Relaxed surfaces of CeCo2P2 (P4/nmm)

Miller indices refer to the conventional cell with roughly a = 4.0 Å, c = 9.0 Å. A slab's termination, or an adsorbate's site, needn't be the most stable one. Unless it was free, the lattice is the bulk crystal's, which may come from another functional.

A (100) slab (8 Ce, 16 Co and 16 P atoms), relaxed in RPBE:
40
Lattice="4.0125 0 0 0 18.1853 0 0 0 21.5988" pbc="T T F"
P 3.009 4.48 7.558
P 3.009 13.572 7.558
Co 1.003 5.537 7.83
P 1.003 8.031 7.845
Co 1.003 14.63 7.83
P 1.003 17.123 7.845
Ce 1.003 2.272 7.875
Ce 1.003 11.365 7.875
Co 3.009 8.983 8.199
Co 3.009 18.076 8.199
Ce 3.009 6.733 9.664
Ce 3.009 15.826 9.664
Co 3.009 3.546 9.767
P 1.003 4.52 9.79
Co 3.009 12.639 9.767
P 1.003 13.613 9.79
Co 1.003 0.055 9.874
P 3.009 1.284 9.916
Co 1.003 9.147 9.874
P 3.009 10.377 9.916
P 1.003 7.809 11.683
Co 3.009 9.038 11.725
P 1.003 16.901 11.683
Co 3.009 18.131 11.725
P 3.009 4.573 11.809
Co 1.003 5.547 11.831
P 3.009 13.665 11.809
Co 1.003 14.639 11.831
Ce 1.003 2.36 11.934
Ce 1.003 11.452 11.934
Co 1.003 0.11 13.4
Co 1.003 9.202 13.4
Ce 3.009 6.82 13.723
Ce 3.009 15.913 13.723
P 3.009 1.062 13.754
Co 3.009 3.555 13.769
P 3.009 10.155 13.754
Co 3.009 12.648 13.769
P 1.003 4.613 14.04
P 1.003 13.706 14.04

A (100) slab with H added as an adsorbate (16 Ce, 32 Co, 1 H and 32 P atoms, net moment 0.4 μB), relaxed in RPBE with the first 40 atoms held:
81
Lattice="8.025 0 0 0 18.1853 0 0 0 21.5988" pbc="T T F"
P 3.009 4.481 6.308
P 7.022 4.481 6.308
P 3.009 13.574 6.308
P 7.022 13.574 6.308
Ce 1.003 2.273 6.626
Ce 5.016 2.273 6.626
Co 1.003 5.541 6.579
Co 5.016 5.541 6.579
P 1.003 8.027 6.595
P 5.016 8.027 6.595
Ce 1.003 11.366 6.626
Ce 5.016 11.366 6.626
Co 1.003 14.633 6.579
Co 5.016 14.633 6.579
P 1.003 17.12 6.595
P 5.016 17.12 6.595
Co 3.009 8.979 6.95
Co 7.022 8.979 6.95
Co 3.009 18.071 6.95
Co 7.022 18.071 6.95
Ce 3.009 6.735 8.415
Ce 7.022 6.735 8.415
Ce 3.009 15.827 8.415
Ce 7.022 15.827 8.415
Co 3.009 3.547 8.517
Co 7.022 3.547 8.517
P 1.003 4.521 8.538
P 5.016 4.521 8.538
Co 3.009 12.64 8.517
Co 7.022 12.64 8.517
P 1.003 13.614 8.538
P 5.016 13.614 8.538
Co 1.003 0.055 8.624
Co 5.016 0.055 8.624
Co 1.003 9.147 8.624
Co 5.016 9.147 8.624
P 3.009 1.284 8.665
P 7.022 1.284 8.665
P 3.009 10.377 8.665
P 7.022 10.377 8.665
P 1.003 7.814 10.445
P 1.003 16.901 10.431
P 5.016 16.904 10.432
P 5.016 7.812 10.453
Co 2.991 9.05 10.48
Co 7.041 9.05 10.48
Co 3.009 18.131 10.473
Co 7.022 18.131 10.473
P 3.01 4.574 10.56
P 7.022 4.574 10.56
Co 1.003 5.543 10.573
Co 5.016 5.545 10.576
P 3.012 13.671 10.557
P 7.02 13.671 10.557
Co 1.003 14.64 10.583
Co 5.016 14.645 10.578
Ce 1.003 2.356 10.677
Ce 5.016 2.358 10.678
Ce 1.003 11.46 10.679
Ce 5.016 11.458 10.677
Co 1.003 0.107 12.149
Co 5.016 0.111 12.149
Co 5.016 9.248 12.132
Co 1.003 9.073 12.272
P 3.008 1.061 12.502
P 7.023 1.061 12.502
Co 3.014 3.543 12.515
Co 7.017 3.543 12.515
Ce 2.978 6.81 12.505
Ce 7.053 6.81 12.505
P 2.976 10.186 12.466
P 7.056 10.186 12.466
Co 3.014 12.655 12.514
Co 7.017 12.655 12.514
Ce 3.009 15.921 12.476
Ce 7.023 15.921 12.476
P 1.003 4.588 12.775
P 5.016 4.608 12.779
P 1.003 13.704 12.787
P 5.016 13.722 12.791
H 1.003 7.899 13.397

A (100) slab with N added as an adsorbate (16 Ce, 32 Co, 1 N and 32 P atoms, net moment 0.9 μB), relaxed in RPBE with the first 40 atoms held:
81
Lattice="8.025 0 0 0 18.1853 0 0 0 21.5988" pbc="T T F"
P 3.009 4.481 6.308
P 7.022 4.481 6.308
P 3.009 13.574 6.308
P 7.022 13.574 6.308
Ce 1.003 2.273 6.626
Ce 5.016 2.273 6.626
Co 1.003 5.541 6.579
Co 5.016 5.541 6.579
P 1.003 8.027 6.595
P 5.016 8.027 6.595
Ce 1.003 11.366 6.626
Ce 5.016 11.366 6.626
Co 1.003 14.633 6.579
Co 5.016 14.633 6.579
P 1.003 17.12 6.595
P 5.016 17.12 6.595
Co 3.009 8.979 6.95
Co 7.022 8.979 6.95
Co 3.009 18.071 6.95
Co 7.022 18.071 6.95
Ce 3.009 6.735 8.415
Ce 7.022 6.735 8.415
Ce 3.009 15.827 8.415
Ce 7.022 15.827 8.415
Co 3.009 3.547 8.517
Co 7.022 3.547 8.517
P 1.003 4.521 8.538
P 5.016 4.521 8.538
Co 3.009 12.64 8.517
Co 7.022 12.64 8.517
P 1.003 13.614 8.538
P 5.016 13.614 8.538
Co 1.003 0.055 8.624
Co 5.016 0.055 8.624
Co 1.003 9.147 8.624
Co 5.016 9.147 8.624
P 3.009 1.284 8.665
P 7.022 1.284 8.665
P 3.009 10.377 8.665
P 7.022 10.377 8.665
P 1.016 7.761 10.402
P 5.003 7.761 10.401
Co 3.009 9.012 10.444
Co 7.022 8.962 10.434
P 3.01 13.751 10.381
P 7.022 13.847 10.352
P 3.009 4.568 10.545
P 7.022 4.569 10.539
P 1.005 16.922 10.467
P 5.014 16.922 10.467
Co 3.009 18.17 10.482
Co 7.022 18.168 10.483
Co 1.003 5.526 10.577
Co 5.015 5.526 10.577
Ce 1.004 2.384 10.652
Ce 5.014 2.384 10.652
Co 1.002 14.654 10.823
Co 5.017 14.654 10.821
Ce 0.962 11.506 10.881
Ce 5.057 11.506 10.882
Co 1.003 0.208 12.141
Co 5.015 0.208 12.141
Co 1.003 9.045 12.155
Co 5.016 9.045 12.155
N 7.022 11.491 12.271
Co 7.023 13.388 12.434
P 3.009 1.194 12.516
P 7.022 1.202 12.515
Co 3.009 3.541 12.507
Co 7.022 3.55 12.501
Ce 3.009 6.734 12.509
Ce 7.022 6.729 12.493
P 7.022 9.837 12.547
Co 3.01 13.762 12.484
P 3.01 9.854 12.553
Ce 3.011 16.309 12.704
Ce 7.022 16.341 12.708
P 1.006 4.585 12.811
P 5.013 4.585 12.811
P 0.937 14.24 13.128
P 5.083 14.24 13.127

A (100) slab with N added as an adsorbate (16 Ce, 32 Co, 1 N and 32 P atoms, net moment 2 μB), relaxed in RPBE with the first 40 atoms held:
81
Lattice="8.025 0 0 0 18.1853 0 0 0 21.5988" pbc="T T F"
P 3.009 4.481 6.308
P 7.022 4.481 6.308
P 3.009 13.574 6.308
P 7.022 13.574 6.308
Ce 1.003 2.273 6.626
Ce 5.016 2.273 6.626
Co 1.003 5.541 6.579
Co 5.016 5.541 6.579
P 1.003 8.027 6.595
P 5.016 8.027 6.595
Ce 1.003 11.366 6.626
Ce 5.016 11.366 6.626
Co 1.003 14.633 6.579
Co 5.016 14.633 6.579
P 1.003 17.12 6.595
P 5.016 17.12 6.595
Co 3.009 8.979 6.95
Co 7.022 8.979 6.95
Co 3.009 18.071 6.95
Co 7.022 18.071 6.95
Ce 3.009 6.735 8.415
Ce 7.022 6.735 8.415
Ce 3.009 15.827 8.415
Ce 7.022 15.827 8.415
Co 3.009 3.547 8.517
Co 7.022 3.547 8.517
P 1.003 4.521 8.538
P 5.016 4.521 8.538
Co 3.009 12.64 8.517
Co 7.022 12.64 8.517
P 1.003 13.614 8.538
P 5.016 13.614 8.538
Co 1.003 0.055 8.624
Co 5.016 0.055 8.624
Co 1.003 9.147 8.624
Co 5.016 9.147 8.624
P 3.009 1.284 8.665
P 7.022 1.284 8.665
P 3.009 10.377 8.665
P 7.022 10.377 8.665
P 3.002 4.671 10.363
P 7.023 4.674 10.362
P 0.999 16.874 10.418
P 5.008 16.865 10.407
Co 7.05 18.126 10.424
P 1.001 7.819 10.469
P 5.014 7.818 10.468
Co 3.007 9.067 10.482
Co 7.02 9.067 10.483
P 7.013 13.668 10.549
Co 2.995 18.117 10.453
Ce 1.001 11.472 10.649
P 2.999 13.675 10.553
Co 0.993 14.628 10.574
Co 5.009 14.628 10.584
Ce 5.01 11.478 10.654
Ce 0.996 2.393 10.831
Ce 5.001 2.422 10.824
Co 0.998 5.545 10.84
Co 5.016 5.545 10.833
Co 5.033 0.114 12.033
Co 1.001 9.283 12.148
Co 5.012 9.281 12.147
Co 0.883 18.108 12.217
Co 7.018 4.456 12.445
P 7.001 0.91 12.491
Co 3.002 4.54 12.453
P 3.007 10.267 12.507
P 7.019 10.264 12.508
Co 3.012 12.634 12.51
Co 7.017 12.635 12.508
Ce 7.021 15.87 12.502
P 3.05 0.726 12.624
Ce 2.973 15.884 12.598
Ce 3.007 7.181 12.667
Ce 7.017 7.169 12.658
P 0.993 13.669 12.783
P 5.02 13.682 12.803
P 5.022 5.016 13.148
P 0.987 5.02 13.154
N 2.195 17.775 13.563
